Relaxed structures: I41/amd BaCu2O2(100) on R-3m Al4C3(0001)

1 cell of BaCu2O2(100) on 6 of Al4C3(0001), with [010] along [10-10]; the film is strained by +1.3% and −0.4% in the plane and +0.1% along its normal. The learned potential PET-MAD placed the film on the substrate, for up to three pairs of terminations. DFT then relaxed up to 6 Å on each side of the interface, with the rest of the substrate held and the rest of the film rigid, and the same atoms of each slab alone.

The interface (72 Al, 14 Ba, 54 C, 28 Cu and 28 O atoms), relaxed in r2SCAN+rVV10:
196
Lattice="0 5.7685 0 -9.9913 0 0 0 0 57.6" pbc="T T F"
Al -6.662 1.918 7.203
Al -3.332 1.918 7.203
Al -0.002 1.918 7.203
Al -8.328 4.802 7.203
Al -4.997 4.802 7.203
Al -1.667 4.802 7.203
C -8.328 2.879 7.44
C -4.997 2.879 7.44
C -1.667 2.879 7.44
C -6.663 5.763 7.44
C -3.332 5.763 7.44
C -0.002 5.763 7.44
Al -8.324 2.881 9.382
Al -4.994 2.881 9.382
Al -1.663 2.881 9.382
Al -9.989 5.765 9.382
Al -6.659 5.765 9.382
Al -3.328 5.765 9.382
C -6.661 1.919 10.388
C -3.33 1.919 10.388
C 0 1.919 10.388
C -8.326 4.804 10.388
C -4.996 4.804 10.388
C -1.665 4.804 10.388
Al -8.325 0.957 11.37
Al -4.994 0.957 11.37
Al -1.664 0.957 11.37
Al -9.99 3.841 11.37
Al -6.66 3.841 11.37
Al -3.329 3.841 11.37
C -8.326 0.961 13.279
C -4.996 0.961 13.279
C -1.665 0.961 13.279
C -6.661 3.846 13.279
C -3.33 3.846 13.279
C 0 3.846 13.279
Al -6.661 1.923 13.616
Al -3.33 1.923 13.616
Al 0 1.923 13.616
Al -8.326 4.807 13.616
Al -4.996 4.807 13.616
Al -1.665 4.807 13.616
Al -8.326 0.961 15.435
Al -4.996 0.961 15.435
Al -1.665 0.961 15.435
Al -6.661 3.846 15.435
Al -3.33 3.846 15.435
Al 0 3.846 15.435
C -6.661 1.923 15.772
C -3.33 1.923 15.772
C 0 1.923 15.772
C -8.326 4.807 15.772
C -4.996 4.807 15.772
C -1.665 4.807 15.772
Al -6.661 1.923 17.684
Al -3.33 1.923 17.684
Al 0 1.923 17.684
Al -8.326 4.807 17.684
Al -4.996 4.807 17.684
Al -1.665 4.807 17.684
C -8.326 0.961 18.675
C -4.996 0.961 18.675
C -1.665 0.961 18.675
C -6.661 3.846 18.675
C -3.33 3.846 18.675
C 0 3.846 18.675
Al -6.661 0 19.666
Al -3.33 0 19.666
Al 0 0 19.666
Al -8.326 2.884 19.666
Al -4.996 2.884 19.666
Al -1.665 2.884 19.666
C -6.661 0 21.578
C -3.33 0 21.578
C 0 0 21.578
C -8.326 2.884 21.578
C -4.996 2.884 21.578
C -1.665 2.884 21.578
Al -8.326 0.961 21.916
Al -4.996 0.961 21.916
Al -1.665 0.961 21.916
Al -6.661 3.846 21.916
Al -3.33 3.846 21.916
Al 0 3.846 21.916
Al -6.661 0 23.734
Al -3.33 0 23.734
Al 0 0 23.734
Al -8.326 2.884 23.734
Al -4.996 2.884 23.734
Al -1.665 2.884 23.734
C -8.326 0.961 24.072
C -4.996 0.961 24.072
C -1.665 0.961 24.072
C -6.661 3.846 24.072
C -3.33 3.846 24.072
C 0 3.846 24.072
Al -1.678 0.918 25.981
Al -8.35 0.981 25.969
Al -4.949 0.994 25.994
Al -3.312 3.791 25.999
Al -0.037 3.843 25.979
Al -6.653 3.9 25.979
C -8.34 2.901 26.939
C -0.019 5.758 26.94
C -6.661 0.033 26.992
C -4.989 2.9 27
C -1.676 2.859 26.983
C -3.306 5.767 26.984
Al -0.058 1.892 27.947
Al -6.683 1.978 27.857
Al -8.408 4.816 27.903
Al -4.896 4.848 27.959
Al -3.184 1.829 28.122
Al -1.706 4.767 28.077
C -6.689 1.941 29.768
C -0.01 1.893 29.845
C -8.347 4.82 29.827
Al -6.679 5.749 29.802
Al -4.947 2.913 29.908
C -4.999 4.836 29.889
Al -8.417 2.916 29.979
C -1.686 4.799 29.995
C -3.299 1.917 30.076
Al -0.022 5.763 30.194
Al -1.562 2.895 30.493
Al -3.339 5.719 30.623
Cu -6.694 2.196 31.619
O -1.201 2.838 32.387
O -3.631 5.608 32.477
Cu -0.06 1.38 32.704
Cu -0.135 4.322 32.738
Ba -3.703 2.524 32.97
Ba -6.413 5.227 33.02
O -9.013 5.712 33.171
O -6.279 2.504 33.338
Cu -2.567 5.496 33.973
Cu -7.615 2.519 34.548
O -1.654 5.446 35.564
Ba -1.414 2.585 35.715
O -6.274 5.42 35.735
Cu -5.145 1.095 35.757
O -4.018 2.538 35.804
O -8.886 2.567 35.839
Cu -5.128 3.99 35.779
Ba -8.979 5.47 35.759
Cu -2.756 5.417 37.03
Cu -7.714 2.607 37.229
Cu -0.124 1.131 38.565
Ba -3.879 2.57 38.563
O -1.252 2.565 38.565
O -6.489 2.693 38.565
Cu -0.128 4.012 38.565
O -3.76 5.335 38.566
O -8.997 5.459 38.565
Ba -6.37 5.466 38.563
Cu -7.621 2.575 39.991
Cu -2.626 5.459 39.989
Cu -5.123 1.127 41.415
O -8.756 2.451 41.416
O -4.001 2.574 41.415
Ba -1.375 2.582 41.413
Cu -5.12 4.015 41.414
O -6.248 5.45 41.414
Ba -8.874 5.454 41.413
O -1.493 5.578 41.414
Cu -7.622 2.575 42.839
Cu -2.626 5.459 42.841
Cu -0.124 1.131 44.264
Ba -3.879 2.57 44.263
O -1.252 2.565 44.264
O -6.489 2.693 44.264
Cu -0.128 4.012 44.265
O -3.76 5.335 44.266
O -8.997 5.459 44.265
Ba -6.37 5.466 44.263
Cu -7.621 2.575 45.691
Cu -2.626 5.459 45.689
O -8.721 2.512 47.113
Ba -1.401 2.563 47.132
Ba -8.937 5.441 47.119
Cu -5.179 1.129 47.183
O -4.033 2.565 47.171
Cu -5.185 4.002 47.186
O -6.317 5.454 47.176
O -1.591 5.526 47.183
Cu -7.274 2.554 48.293
Cu -2.873 5.437 48.508
O -1.324 2.552 49.848
O -9.134 5.434 49.82
O -4.043 5.315 49.867
Cu -0.224 1.113 49.994
O -6.497 2.56 50.021
Ba -3.848 2.606 50.017
Cu -0.232 3.996 49.995
Ba -6.507 5.455 50.023
Cu -8.338 2.565 50.422

The strained slab of I41/amd BaCu2O2(100) alone (14 Ba, 28 Cu and 28 O atoms), relaxed in r2SCAN+rVV10:
70
Lattice="0 5.7685 0 -9.9913 0 0 0 0 32" pbc="T T F"
Cu -8.373 2.572 7.059
Cu -0.264 1.13 7.4
O -6.539 2.57 7.401
Ba -3.896 2.607 7.433
Cu -0.269 3.999 7.402
Ba -6.553 5.461 7.413
O -1.355 2.562 7.511
O -4.092 5.354 7.524
O -9.191 5.446 7.556
Cu -2.887 5.443 8.86
Cu -7.285 2.567 9.16
Cu -5.207 1.139 10.219
O -4.062 2.573 10.235
Cu -5.213 4.009 10.217
O -6.34 5.463 10.229
O -1.617 5.503 10.194
O -8.76 2.547 10.317
Ba -1.413 2.569 10.29
Ba -8.967 5.457 10.307
Cu -2.686 5.438 11.666
Cu -7.677 2.606 11.761
Cu -0.133 1.138 13.13
Ba -3.887 2.577 13.128
O -1.261 2.573 13.13
O -6.497 2.701 13.129
Cu -0.136 4.019 13.13
O -3.769 5.342 13.131
O -9.005 5.466 13.13
Ba -6.379 5.473 13.128
Cu -7.63 2.582 14.556
Cu -2.635 5.466 14.554
Cu -5.132 1.135 15.98
O -8.765 2.458 15.981
O -4.009 2.582 15.98
Ba -1.383 2.589 15.978
Cu -5.128 4.022 15.979
Ba -8.883 5.461 15.978
O -6.256 5.457 15.979
O -1.502 5.585 15.979
Cu -7.63 2.582 17.404
Cu -2.634 5.466 17.406
Cu -0.133 1.138 18.829
Ba -3.887 2.577 18.828
O -1.261 2.573 18.829
O -6.497 2.701 18.829
Cu -0.136 4.019 18.83
O -3.769 5.342 18.831
O -9.005 5.466 18.83
Ba -6.379 5.473 18.828
Cu -7.63 2.582 20.256
Cu -2.635 5.466 20.254
Cu -5.188 1.136 21.748
O -8.729 2.519 21.678
O -4.042 2.572 21.736
Ba -1.409 2.571 21.696
Ba -8.945 5.448 21.684
O -6.325 5.462 21.741
O -1.6 5.533 21.748
Cu -5.193 4.009 21.751
Cu -7.282 2.562 22.858
Cu -2.882 5.444 23.073
O -1.332 2.559 24.413
O -4.051 5.322 24.432
O -9.142 5.441 24.384
Cu -0.232 1.12 24.559
O -6.505 2.567 24.586
Ba -3.857 2.613 24.582
Cu -0.24 4.003 24.56
Ba -6.515 5.462 24.587
Cu -8.347 2.572 24.987
